Relaxed crystal structures

Ag2FeSnSe4 (Pmn21), relaxed in r2SCAN+rVV10:
{"group": "Pmn2_1", "cell": {"a": 8.158, "b": 7.32, "c": 6.926}, "sites": [["Ag", "4b", 0.2476, 0.1787, 0], ["Fe", "2a", 0, 0.3354, 0.4763], ["Sn", "2a", 0, 0.6599, 0.9832], ["Se", "2a", 0, 0.3424, 0.8276], ["Se", "2a", 0, 0.6423, 0.3546], ["Se", "4b", 0.2411, 0.164, 0.3757]]}

Ag2FeSiS4 (Pc), relaxed in r2SCAN+rVV10:
{"group": "Pn", "cell": {"a": 7.787, "b": 6.567, "c": 6.418, "beta": 89.29}, "sites": [["Ag", "2a", 0.25, 0.1793, 0], ["Ag", "2a", -0.0072, 0.3508, 0.4894], ["Fe", "2a", 0.7548, 0.1822, -0.0173], ["Si", "2a", 0.0006, 0.6858, 0.9813], ["S", "2a", 0.0175, 0.6979, 0.3133], ["S", "2a", 0.9891, 0.3751, 0.8818], ["S", "2a", 0.7722, 0.8403, 0.8882], ["S", "2a", 0.2254, 0.8187, 0.8461]]}

Ag5Fe3Ga2S10 (Pm), relaxed in r2SCAN+rVV10:
{"group": "Pm", "cell": {"a": 6.941, "b": 3.708, "c": 16.246, "beta": 96.8}, "sites": [["Ga", "1a", 0, 0, 0], ["Ga", "1a", 0.7912, 0, 0.202], ["Fe", "1a", 0.1658, 0, 0.4039], ["Fe", "1a", 0.8898, 0, 0.6013], ["Fe", "1a", 0.2675, 0, 0.8028], ["Ag", "1b", 0.4908, 0.5, 0.0128], ["Ag", "1b", 0.2754, 0.5, 0.2138], ["Ag", "1b", 0.6751, 0.5, 0.4078], ["Ag", "1b", 0.3803, 0.5, 0.6074], ["Ag", "1b", 0.7809, 0.5, 0.8011], ["S", "1a", 0.0684, 0, 0.1408], ["S", "1a", 0.8554, 0, 0.3423], ["S", "1a", 0.1628, 0, 0.541], ["S", "1a", 0.9651, 0, 0.7385], ["S", "1a", 0.2835, 0, 0.9435], ["S", "1b", 0.6058, 0.5, 0.1643], ["S", "1b", 0.3165, 0.5, 0.3668], ["S", "1b", 0.7165, 0.5, 0.5629], ["S", "1b", 0.4177, 0.5, 0.7627], ["S", "1b", 0.8219, 0.5, 0.9563]]}

AgFeS2 (P-4m2), relaxed in r2SCAN+rVV10:
{"group": "P-4m2", "cell": {"a": 3.759, "c": 5.791}, "sites": [["Fe", "1a", 0, 0, 0], ["Ag", "1c", 0.5, 0.5, 0.5], ["S", "2g", 0, 0.5, 0.2136]]}

AgFeS2 (Pmc21), relaxed in r2SCAN+rVV10:
{"group": "Pmc2_1", "cell": {"a": 3.719, "b": 6.807, "c": 6.459}, "sites": [["Fe", "2a", 0, 0.163, 0], ["Ag", "2b", 0.5, 0.678, 0.0161], ["S", "2a", 0, 0.1294, 0.3428], ["S", "2b", 0.5, 0.675, 0.4018]]}

Ag5Fe3In2S10 (Pm), relaxed in r2SCAN+rVV10:
{"group": "Pm", "cell": {"a": 6.959, "b": 3.831, "c": 16.579, "beta": 97.79}, "sites": [["In", "1a", 0, 0, 0], ["In", "1a", 0.7699, 0, 0.2074], ["Fe", "1a", 0.1431, 0, 0.4144], ["Fe", "1a", 0.8753, 0, 0.6067], ["Fe", "1a", 0.2644, 0, 0.7992], ["Ag", "1b", 0.4824, 0.5, 0.0116], ["Ag", "1b", 0.2561, 0.5, 0.2313], ["Ag", "1b", 0.6502, 0.5, 0.4159], ["Ag", "1b", 0.3688, 0.5, 0.6076], ["Ag", "1b", 0.7686, 0.5, 0.7967], ["S", "1a", 0.0762, 0, 0.15], ["S", "1a", 0.8279, 0, 0.3575], ["S", "1a", 0.1496, 0, 0.5493], ["S", "1a", 0.9532, 0, 0.742], ["S", "1a", 0.2993, 0, 0.9371], ["S", "1b", 0.5604, 0.5, 0.1619], ["S", "1b", 0.2873, 0.5, 0.3794], ["S", "1b", 0.7092, 0.5, 0.5696], ["S", "1b", 0.4024, 0.5, 0.7605], ["S", "1b", 0.7986, 0.5, 0.95]]}

Ag5Fe3Al2S10 (Pm), relaxed in r2SCAN+rVV10:
{"group": "Pm", "cell": {"a": 6.917, "b": 3.708, "c": 16.235, "beta": 96.71}, "sites": [["Al", "1a", 0, 0, 0], ["Al", "1a", 0.7876, 0, 0.2023], ["Fe", "1a", 0.1665, 0, 0.4035], ["Fe", "1a", 0.8921, 0, 0.6015], ["Fe", "1a", 0.2692, 0, 0.8038], ["Ag", "1b", 0.4917, 0.5, 0.014], ["Ag", "1b", 0.2703, 0.5, 0.2124], ["Ag", "1b", 0.6767, 0.5, 0.4081], ["Ag", "1b", 0.3818, 0.5, 0.608], ["Ag", "1b", 0.7829, 0.5, 0.802], ["S", "1a", 0.0607, 0, 0.1397], ["S", "1a", 0.8559, 0, 0.3411], ["S", "1a", 0.1657, 0, 0.5409], ["S", "1a", 0.9666, 0, 0.7389], ["S", "1a", 0.2825, 0, 0.9446], ["S", "1b", 0.6068, 0.5, 0.1661], ["S", "1b", 0.3173, 0.5, 0.3661], ["S", "1b", 0.7188, 0.5, 0.5631], ["S", "1b", 0.4192, 0.5, 0.7634], ["S", "1b", 0.8262, 0.5, 0.9577]]}

Ag2FeSnS4 (Pm), relaxed in r2SCAN+rVV10:
{"group": "Pm", "cell": {"a": 13.797, "b": 3.79, "c": 6.764, "beta": 96.73}, "sites": [["Fe", "1a", 0.0767, 0, 0], ["Fe", "1a", 0.9175, 0, 0.4645], ["Sn", "1a", 0.6341, 0, 0.0292], ["Sn", "1a", 0.4077, 0, 0.5755], ["Ag", "1b", 0.8509, 0.5, -0.0294], ["Ag", "1b", 0.128, 0.5, 0.5533], ["Ag", "1b", 0.3366, 0.5, 1.0718], ["Ag", "1b", 0.6672, 0.5, 0.4234], ["S", "1a", 0.0582, 0, 0.3269], ["S", "1a", 0.9345, 0, 0.8003], ["S", "1a", 0.5395, 0, 0.3846], ["S", "1a", 0.4361, 0, 0.9313], ["S", "1b", 0.8391, 0.5, 0.3456], ["S", "1b", 0.1564, 0.5, 0.925], ["S", "1b", 0.676, 0.5, 0.8025], ["S", "1b", 0.303, 0.5, 0.4416]]}
